Relaxed crystal structures

Zr6N5 (C2/m), relaxed in PBEsol:
{"group": "C2/m", "cell": {"a": 5.591, "b": 9.667, "c": 5.58, "beta": 109.59}, "sites": [["Zr", "4i", 0.2403, 0, 0.7594], ["Zr", "8j", 0.244, 0.1732, 0.2464], ["N", "2a", 0, 0, 0], ["N", "4g", 0, 0.3342, 0], ["N", "4h", 0, 0.1647, 0.5]]}

ScZr7 (P-6m2), relaxed in r2SCAN:
{"group": "P-6m2", "cell": {"a": 6.505, "c": 5.137}, "sites": [["Sc", "1a", 0, 0, 0], ["Zr", "3j", 0.5006, 0.4994, 0], ["Zr", "1f", "2/3", "1/3", 0.5], ["Zr", "3k", 0.1677, 0.8323, 0.5]]}

Zr5N6 (P63/mcm), relaxed in r2SCAN:
{"group": "P6_3/mcm", "cell": {"a": 5.534, "c": 10.736}, "sites": [["Zr", "6g", 0.6837, 0, 0.25], ["Zr", "4d", "1/3", "2/3", 0], ["N", "12k", 0.3611, 0, 0.126]]}
